Relaxed surfaces of MoNb15Si4Ge12Co16 (I-43m)

Miller indices refer to the conventional cell with roughly a = 11.3 Å. A slab's termination, or an adsorbate's site, needn't be the most stable one. Unless it was free, the lattice is the bulk crystal's, which may come from another functional.

A (110) slab (32 Co, 24 Ge, 2 Mo, 30 Nb and 8 Si atoms), relaxed in r2SCAN with the first 48 atoms held:
96
Lattice="9.7815 0 0 -3.2605 9.2221 0 0 0 28.7801" pbc="T T F"
Nb 0.003 0.004 11.384
Co 2.436 0.028 11.384
Ge 4.891 0 11.383
Co -0.786 2.306 11.384
Si 1.635 2.312 11.395
Nb 6.521 2.306 11.383
Ge -1.63 4.611 11.383
Nb 3.263 4.615 11.382
Co 5.697 4.639 11.382
Nb 0 6.917 11.383
Co 2.475 6.917 11.382
Si 4.895 6.923 11.372
Co 5.697 1.138 13.404
Nb 3.263 1.15 13.382
Ge 8.151 1.153 13.38
Nb -0.003 3.46 13.382
Co 2.454 3.47 13.4
Ge 4.887 3.461 13.385
Co -0.826 5.75 13.404
Ge 1.634 5.761 13.385
Nb 6.519 5.766 13.376
Ge -1.63 8.069 13.38
Nb 3.263 8.068 13.376
Co 5.697 8.056 13.355
Nb 0 0 15.377
Ge 1.634 2.311 15.377
Nb 6.519 2.301 15.377
Co 8.956 2.333 15.377
Mo 3.26 4.611 15.377
Co 5.681 4.611 15.377
Si 8.137 4.611 15.377
Nb -0.003 6.914 15.377
Co 2.454 6.893 15.377
Ge 4.887 6.911 15.377
Co -0.786 9.221 15.377
Si 1.635 9.209 15.377
Co 5.697 1.138 17.35
Co -0.826 5.75 17.35
Nb 3.263 1.15 17.371
Ge 8.151 1.153 17.373
Nb -0.003 3.46 17.371
Co 2.454 3.47 17.353
Ge 4.887 3.461 17.368
Ge 1.634 5.761 17.368
Nb 6.519 5.766 17.377
Ge -1.63 8.069 17.373
Nb 3.263 8.068 17.377
Co 5.697 8.056 17.398
Ge 1.621 2.293 7.283
Ge 4.914 6.949 7.276
Nb 6.475 2.23 7.403
Nb 3.233 4.572 7.428
Nb -0.055 6.848 7.403
Co 8.936 2.246 7.502
Si 8.068 4.452 7.477
Co 5.72 4.577 7.483
Co 2.408 6.918 7.483
Si 1.508 9.09 7.477
Co -0.861 9.174 7.502
Mo 6.498 9.19 7.516
Co 5.704 1.159 9.346
Co -0.808 5.764 9.346
Nb 3.234 1.167 9.359
Ge 8.133 1.153 9.392
Nb 0.022 3.438 9.359
Co 2.459 3.478 9.403
Ge 4.892 3.454 9.377
Ge 1.625 5.764 9.377
Nb 6.501 5.771 9.352
Ge -1.624 8.052 9.392
Nb 3.274 8.052 9.352
Co 5.728 8.1 9.39
Co 2.455 0.058 19.371
Co -0.763 2.334 19.371
Si 1.63 2.305 19.357
Nb 6.517 2.298 19.412
Nb 3.259 4.609 19.408
Ge 8.148 4.607 19.371
Co 5.712 4.665 19.373
Nb -0.005 6.91 19.412
Co 2.495 6.94 19.373
Si 4.889 6.914 19.368
Ge 1.627 9.217 19.371
Nb 6.519 9.219 19.406
Co 2.397 3.39 21.213
Co 5.657 8 21.224
Nb 3.199 1.099 21.314
Co 5.69 1.13 21.258
Nb -0.03 3.382 21.314
Co -0.831 5.741 21.258
Nb 6.458 5.708 21.317
Nb 3.228 7.991 21.317
Ge 8.128 1.104 21.432
Ge 4.853 3.42 21.434
Ge 1.606 5.715 21.434
Ge -1.669 8.031 21.432

A (110) slab (32 Co, 24 Ge, 2 Mo, 30 Nb and 8 Si atoms), relaxed in r2SCAN with the first 48 atoms held:
96
Lattice="9.7815 0 0 -3.2605 9.2221 0 0 0 28.7923" pbc="T T F"
Nb 0 0 11.395
Ge 1.634 2.311 11.395
Nb 6.519 2.301 11.395
Co 8.956 2.333 11.395
Mo 3.26 4.611 11.395
Co 5.681 4.611 11.395
Si 8.137 4.611 11.395
Nb -0.003 6.914 11.395
Co 2.454 6.893 11.395
Ge 4.887 6.911 11.395
Co -0.786 9.221 11.395
Si 1.635 9.209 11.395
Co 5.697 1.138 13.368
Nb 3.263 1.15 13.389
Ge 8.151 1.153 13.391
Nb -0.003 3.46 13.389
Co 2.454 3.47 13.371
Ge 4.887 3.461 13.386
Co -0.826 5.75 13.368
Ge 1.634 5.761 13.386
Nb 6.519 5.766 13.395
Ge -1.63 8.069 13.391
Nb 3.263 8.068 13.395
Co 5.697 8.056 13.416
Nb 0.003 0.004 15.387
Co 2.436 0.028 15.387
Ge 4.891 0 15.388
Co -0.786 2.306 15.387
Si 1.635 2.312 15.377
Nb 6.521 2.306 15.388
Ge -1.63 4.611 15.388
Nb 3.263 4.615 15.389
Co 5.697 4.639 15.389
Nb 0 6.917 15.388
Co 2.475 6.917 15.389
Si 4.895 6.923 15.399
Co 5.695 1.139 17.408
Ge 8.155 1.15 17.39
Nb 3.259 1.155 17.381
Co 2.436 3.445 17.36
Nb 0.003 3.457 17.381
Ge 4.891 3.458 17.384
Co -0.824 5.749 17.408
Ge 1.63 5.764 17.384
Nb 6.524 5.761 17.387
Ge -1.634 8.072 17.39
Nb 3.257 8.071 17.387
Co 5.714 8.081 17.405
Ge 8.13 4.587 7.303
Ge 1.615 9.194 7.303
Nb 6.482 2.246 7.448
Nb 3.201 4.527 7.431
Nb -0.043 6.86 7.448
Nb 6.476 9.158 7.422
Si 1.556 2.2 7.482
Co 8.976 2.269 7.506
Co 5.658 4.591 7.507
Si 4.795 6.782 7.482
Co 2.442 6.865 7.507
Co -0.852 9.219 7.506
Nb 3.279 1.134 9.372
Ge 8.153 1.145 9.395
Co 5.717 1.164 9.419
Nb -0.024 3.469 9.372
Co 2.471 3.494 9.424
Ge 4.883 3.455 9.404
Nb 6.534 5.748 9.364
Co -0.808 5.778 9.419
Ge 1.63 5.755 9.404
Ge -1.638 8.069 9.395
Nb 3.241 8.076 9.364
Co 5.71 8.076 9.362
Mo 0.006 0.008 19.405
Co 2.447 0.025 19.385
Co -0.792 2.315 19.385
Ge 1.623 2.296 19.376
Nb 6.512 2.295 19.419
Nb 3.255 4.603 19.425
Co 5.754 4.631 19.387
Si 8.147 4.595 19.377
Nb -0.007 6.905 19.419
Ge 4.889 6.914 19.371
Co 2.448 6.969 19.387
Si 1.617 9.212 19.377
Co 5.66 1.072 21.227
Co -0.876 5.693 21.227
Co 5.711 8.077 21.196
Nb 3.232 1.08 21.325
Nb -0.059 3.407 21.325
Co 2.423 3.427 21.264
Nb 6.479 5.697 21.324
Nb 3.212 8.007 21.324
Ge 8.131 1.115 21.439
Ge -1.659 8.038 21.439
Ge 4.87 3.408 21.453
Ge 1.59 5.727 21.453

A (100) slab (32 Co, 24 Ge, 2 Mo, 30 Nb and 8 Si atoms), relaxed in r2SCAN with the first 40 atoms held:
96
Lattice="11.2947 0 0 0 11.2947 0 0 0 26.0747" pbc="T T F"
Ge 0 0 11.604
Ge 5.647 0 11.611
Nb 8.47 0.004 11.612
Si 2.816 2.816 11.603
Nb 5.643 2.823 11.61
Si 8.463 2.832 11.619
Nb 11.29 2.824 11.612
Ge 0 5.647 11.611
Nb 2.823 5.643 11.61
Ge 5.647 5.647 11.618
Nb 8.472 5.652 11.61
Nb 0.004 8.47 11.612
Si 2.832 8.463 11.619
Nb 5.652 8.472 11.61
Si 8.479 8.479 11.603
Nb 2.824 11.29 11.612
Co 4.218 1.428 13.006
Co 9.865 1.429 13.007
Co 1.428 4.218 13.006
Co 7.045 4.25 13.037
Co 4.25 7.045 13.037
Co 9.867 7.077 13.006
Co 1.429 9.865 13.007
Co 7.077 9.867 13.006
Nb 0 0 14.435
Ge 2.824 0 14.435
Nb 5.647 0 14.435
Ge 8.471 0 14.435
Ge 0 2.824 14.435
Nb 2.823 2.823 14.43
Ge 5.647 2.831 14.435
Nb 8.472 2.823 14.439
Nb 0 5.647 14.435
Ge 2.831 5.647 14.435
Mo 5.647 5.647 14.435
Ge 8.464 5.647 14.435
Ge 0 8.471 14.435
Nb 2.823 8.472 14.439
Ge 5.647 8.464 14.435
Nb 8.472 8.472 14.43
Co 1.266 10.028 7.775
Ge 2.882 0.04 8.687
Ge 8.484 0.027 8.723
Ge 5.627 2.807 8.725
Ge 11.268 2.811 8.723
Ge 2.834 5.636 8.728
Ge 8.488 5.668 8.725
Ge 11.255 8.413 8.687
Ge 5.659 8.46 8.728
Nb 2.783 2.835 8.838
Nb 0.049 5.615 8.825
Nb 5.68 5.615 8.837
Nb 2.872 8.423 8.835
Nb 8.46 8.511 8.838
Nb 5.68 11.245 8.825
Mo 11.153 0.142 8.871
Nb 8.414 2.88 8.851
Co 1.453 1.473 10.227
Co 7.09 1.455 10.23
Co 4.225 4.216 10.226
Co 9.839 4.205 10.23
Co 1.424 7.056 10.236
Co 7.078 7.07 10.226
Co 9.822 9.842 10.227
Co 4.239 9.871 10.236
Co 1.433 1.405 15.83
Co 7.06 1.417 15.824
Co 9.878 4.234 15.824
Co 4.265 4.258 15.789
Co 7.037 7.03 15.789
Co 1.406 7.086 15.836
Co 4.208 9.888 15.836
Co 9.89 9.862 15.83
Nb 8.457 0.001 17.222
Si 2.823 2.807 17.239
Nb 5.643 2.802 17.219
Si 8.464 2.83 17.246
Nb 11.293 2.838 17.222
Nb 2.835 5.648 17.219
Nb 8.492 5.652 17.219
Nb 0.067 8.55 17.245
Nb 5.647 8.46 17.219
Si 8.487 8.472 17.239
Nb 2.745 11.228 17.245
Si 2.828 8.466 17.262
Ge 11.278 0.017 17.354
Ge 5.668 5.627 17.364
Ge 0.016 5.674 17.385
Ge 5.62 11.279 17.385
Co 4.132 1.484 18.494
Co 9.777 1.517 18.503
Co 7.145 4.149 18.502
Co 1.52 4.157 18.497
Co 4.199 7.096 18.497
Co 9.811 7.163 18.494
Co 7.138 9.775 18.497

A (310) slab (48 Co, 36 Ge, 3 Mo, 45 Nb and 12 Si atoms), relaxed in r2SCAN with the first 72 atoms held:
144
Lattice="11.2947 0 0 -5.6473 17.8584 0 0 0 26.3751" pbc="T T F"
Co 1.428 1.764 10.982
Co 7.045 1.804 10.962
Ge 5.647 6.244 10.968
Nb 8.472 6.25 10.975
Ge 0 6.25 10.971
Nb 2.823 6.253 10.967
Co 1.429 10.737 10.961
Co 7.077 10.736 10.959
Nb -2.823 15.176 10.969
Ge 0 15.18 10.971
Nb 2.823 15.184 10.971
Ge 5.647 15.177 10.978
Co 4.25 4.456 11.846
Co -1.428 13.383 11.842
Nb 5.643 -0.001 11.864
Si 8.463 0.01 11.859
Nb 11.29 0.001 11.863
Co 9.867 4.476 11.886
Ge -2.824 8.929 11.864
Nb 0 8.929 11.864
Ge 2.824 8.929 11.864
Nb 5.647 8.929 11.864
Co 4.25 13.403 11.882
Si -2.832 17.848 11.869
Ge 5.647 2.681 12.75
Co 1.428 16.095 12.746
Ge 0 2.679 12.757
Nb 2.823 2.674 12.756
Nb 8.472 2.683 12.759
Co 1.429 7.122 12.766
Co 7.077 7.123 12.768
Nb -2.823 11.609 12.752
Ge 0 11.608 12.757
Nb 2.823 11.606 12.761
Ge 5.647 11.615 12.759
Co -4.25 16.054 12.766
Co 4.218 0.882 13.629
Co 9.865 0.883 13.628
Nb 0.004 5.357 13.649
Si 2.832 5.352 13.639
Ge -2.831 14.287 13.65
Nb 0 14.287 13.65
Ge 2.831 14.287 13.65
Mo 5.647 14.287 13.65
Nb 5.652 5.358 13.651
Si 8.479 5.363 13.66
Co -1.429 9.834 13.67
Co 4.218 9.832 13.671
Co 1.429 3.592 14.531
Co 7.077 3.593 14.533
Ge 0 8.034 14.549
Nb 2.824 8.032 14.54
Ge 5.647 8.036 14.542
Nb 8.47 8.041 14.543
Co 7.045 12.519 14.533
Nb -2.823 16.965 14.547
Ge 0 16.966 14.542
Nb 2.823 16.968 14.539
Ge 5.647 16.959 14.54
Co 1.428 12.479 14.553
Nb 0 1.786 15.435
Ge 2.824 1.786 15.435
Nb 5.647 1.786 15.435
Ge 8.471 1.786 15.435
Co 4.219 6.239 15.413
Si -2.832 10.725 15.43
Nb -0.004 10.716 15.435
Si 2.816 10.705 15.44
Nb 5.643 10.714 15.436
Co 4.25 15.171 15.417
Co -1.397 6.26 15.454
Co -1.428 15.191 15.457
Ge 5.787 13.426 7.346
Ge 0.13 13.437 7.358
Co 7.087 8.838 7.528
Co 1.44 8.861 7.531
Nb -2.675 13.605 7.565
Nb 2.986 13.616 7.573
Si 2.751 7.134 8.329
Si 8.391 7.116 8.34
Nb 5.613 16.039 8.348
Nb -0.027 16.054 8.337
Ge -2.823 16.158 8.262
Ge 2.825 16.18 8.267
Nb -0.083 7.189 8.351
Nb 5.557 7.174 8.354
Co -1.473 11.717 8.378
Co 4.176 11.724 8.385
Co 4.273 2.706 8.468
Ge -0.019 0.883 9.126
Ge 5.651 0.905 9.089
Ge -0.042 9.874 9.109
Ge 5.605 9.868 9.101
Nb 2.776 0.873 9.212
Nb 8.467 0.928 9.244
Co 1.343 5.41 9.245
Nb -2.851 9.811 9.187
Nb 2.801 9.818 9.192
Co -4.198 14.314 9.241
Co 1.465 14.316 9.242
Co 6.968 5.38 9.265
Nb -0.113 3.505 10.028
Ge 2.75 3.618 10.004
Ge 8.421 3.598 9.987
Mo 5.612 3.559 10.109
Co -1.399 8.03 10.074
Co 4.253 8.03 10.075
Si -2.827 12.491 10.073
Nb 0.001 12.495 10.06
Si 2.823 12.497 10.084
Nb 5.648 12.491 10.059
Co -1.429 16.987 10.124
Co 4.199 17 10.135
Nb 2.727 4.568 16.34
Co 1.392 8.861 16.251
Co 7.065 8.903 16.251
Nb -2.832 13.381 16.313
Nb 2.804 13.389 16.31
Co -4.174 17.834 16.311
Co 1.455 17.818 16.298
Ge -0.048 4.423 16.396
Ge 5.594 4.418 16.396
Nb 8.376 4.561 16.355
Ge 5.631 13.345 16.422
Ge -0.009 13.377 16.457
Mo 0.151 6.959 17.027
Co 4.195 2.595 17.138
Co 9.842 2.62 17.135
Nb 5.764 6.99 17.09
Co -1.515 11.58 17.096
Co 4.147 11.581 17.101
Si -2.817 16.015 17.208
Si 2.819 16.051 17.187
Nb 5.671 16.067 17.177
Nb -0.059 16.159 17.22
Ge 2.932 7.198 17.294
Ge 8.624 7.22 17.288
Nb 2.982 0.635 17.978
Nb 8.462 0.825 18.018
Co -4.203 14.364 17.987
Co 1.488 14.439 17.995
Ge 0.047 0.879 18.17
Ge 5.719 0.909 18.163
Co 4.197 16.862 18.775

A (211) slab (48 Co, 36 Ge, 3 Mo, 45 Nb and 12 Si atoms), relaxed in r2SCAN with the first 48 atoms held:
144
Lattice="9.7815 0 0 0 15.9731 0 0 0 27.4859" pbc="T T F"
Ge 4.895 0 12.03
Nb 9.78 0 12.02
Nb 0 3.993 12.024
Co 2.475 3.992 12.025
Si 4.895 3.982 12.031
Co 2.454 7.987 12.001
Ge 4.887 7.987 12.019
Nb 9.778 7.987 12.022
Nb 0 11.98 12.024
Co 2.475 11.981 12.025
Si 4.895 11.991 12.031
Co 2.435 0 12.052
Nb 3.257 1.994 13.179
Co 5.714 1.976 13.189
Ge 8.147 1.992 13.18
Nb 3.263 5.986 13.176
Co 5.697 5.965 13.164
Ge 8.151 5.99 13.177
Nb 3.263 9.987 13.176
Co 5.697 10.008 13.164
Ge 8.151 9.983 13.177
Nb 3.257 13.979 13.179
Co 5.714 13.997 13.189
Ge 8.147 13.982 13.18
Si 1.616 0 14.33
Mo 6.521 0 14.33
Co 8.941 0 14.33
Ge 1.63 3.993 14.33
Nb 6.524 3.994 14.334
Si 1.635 7.987 14.317
Nb 6.521 7.987 14.33
Co 8.996 7.987 14.329
Ge 1.63 11.98 14.33
Nb 6.524 11.979 14.334
Co 8.957 3.994 14.358
Co 8.957 11.979 14.358
Co 2.435 1.973 15.469
Ge 4.895 1.992 15.48
Nb 9.78 2 15.485
Nb 0.003 5.992 15.48
Co 2.436 6.014 15.468
Ge 4.891 5.99 15.483
Nb 0.003 9.981 15.48
Co 2.436 9.96 15.468
Ge 4.891 9.983 15.483
Co 2.435 14 15.469
Ge 4.895 13.982 15.48
Nb 9.78 13.973 15.485
Ge 1.524 0 7.587
Nb 6.519 0 7.57
Co 8.839 0 7.596
Nb 6.514 3.997 7.577
Co 8.885 4.003 7.56
Ge 1.526 7.987 7.612
Nb 6.507 7.987 7.574
Co 8.823 7.987 7.602
Nb 6.514 11.976 7.577
Co 8.885 11.97 7.56
Si 1.515 4.013 7.683
Si 1.515 11.96 7.683
Ge 4.868 1.999 8.432
Ge 4.862 5.992 8.449
Ge 4.862 9.981 8.449
Ge 4.868 13.974 8.432
Nb 9.71 2.001 8.526
Nb 9.703 5.994 8.537
Nb 9.703 9.98 8.537
Nb 9.71 13.973 8.526
Co 2.404 2.027 8.56
Co 2.423 6.012 8.603
Co 2.423 9.961 8.603
Co 2.404 13.946 8.56
Nb 3.277 0 9.67
Co 5.756 0 9.696
Nb 3.288 3.991 9.697
Co 5.725 3.992 9.724
Mo 3.273 7.987 9.678
Co 5.703 7.987 9.696
Nb 3.288 11.982 9.697
Co 5.725 11.982 9.724
Si 8.147 0 9.76
Ge 8.153 3.992 9.776
Si 8.129 7.987 9.765
Ge 8.153 11.981 9.776
Ge 1.629 1.995 10.845
Ge 1.629 13.978 10.845
Nb 6.514 1.991 10.874
Co 8.936 1.972 10.878
Ge 1.632 5.995 10.851
Nb 6.51 5.988 10.879
Co 8.933 6.016 10.876
Ge 1.632 9.978 10.851
Nb 6.51 9.985 10.879
Co 8.933 9.957 10.876
Nb 6.514 13.982 10.874
Co 8.936 14.001 10.878
Nb 3.257 0 16.624
Co 5.708 0 16.591
Ge 8.153 0 16.65
Nb 3.279 3.991 16.639
Co 5.728 3.989 16.641
Nb 3.256 7.987 16.625
Co 5.683 7.987 16.643
Ge 8.146 7.987 16.649
Nb 3.279 11.982 16.639
Co 5.728 11.984 16.641
Si 8.153 4.008 16.653
Si 8.153 11.965 16.653
Co 8.978 2.04 17.744
Co 8.978 13.933 17.744
Ge 1.595 1.99 17.795
Nb 6.507 2.002 17.814
Ge 1.593 5.97 17.793
Nb 6.479 5.978 17.81
Co 8.96 5.977 17.789
Ge 1.593 10.003 17.793
Nb 6.479 9.995 17.81
Co 8.96 9.996 17.789
Ge 1.595 13.983 17.795
Nb 6.507 13.971 17.814
Co 2.433 0 18.938
Co 2.444 3.972 18.932
Co 2.418 7.987 18.934
Mo 9.777 7.987 18.926
Co 2.444 12.001 18.932
Si 4.86 0 18.964
Nb 9.707 0 19.029
Nb 9.729 3.959 18.975
Si 4.841 7.987 18.965
Nb 9.729 12.015 18.975
Ge 4.908 3.998 19.066
Ge 4.908 11.975 19.066
Co 5.664 1.905 19.95
Nb 3.198 1.97 20.005
Nb 3.195 6.015 19.991
Co 5.624 6.114 19.977
Ge 8.049 6.46 20.039
Ge 8.049 9.513 20.039
Co 5.624 9.859 19.977
Nb 3.195 9.958 19.991
Nb 3.198 14.003 20.005
Co 5.664 14.069 19.95
Ge 8.139 2.06 20.075
Ge 8.139 13.913 20.075
